Relaxed crystal structures

Ba4Cu (C2/m), relaxed in optB86b-vdW:
{"group": "C2/m", "cell": {"a": 15.695, "b": 4.34, "c": 14.949, "beta": 112.16}, "sites": [["Ba", "4i", 0.0898, 0, 0.1417], ["Ba", "4i", 0.8218, 0, 0.1183], ["Ba", "4i", 0.513, 0, 0.3597], ["Ba", "4i", 0.7928, 0, 0.3976], ["Cu", "4i", 0.4286, 0, 0.0259]]}

Ca4S3 (R-3m), relaxed in optB86b-vdW:
{"group": "R-3m", "cell": {"a": 3.972, "c": 39.055}, "sites": [["Ca", "6c", 0, 0, 0.126], ["Ca", "6c", 0, 0, 0.375], ["S", "3a", 0, 0, 0], ["S", "6c", 0, 0, 0.2491]]}

Ca2As (R-3m), relaxed in optB86b-vdW:
{"group": "R-3m", "cell": {"a": 4.298, "c": 19.699}, "sites": [["As", "3a", 0, 0, 0], ["Ca", "6c", 0, 0, 0.2583]]}
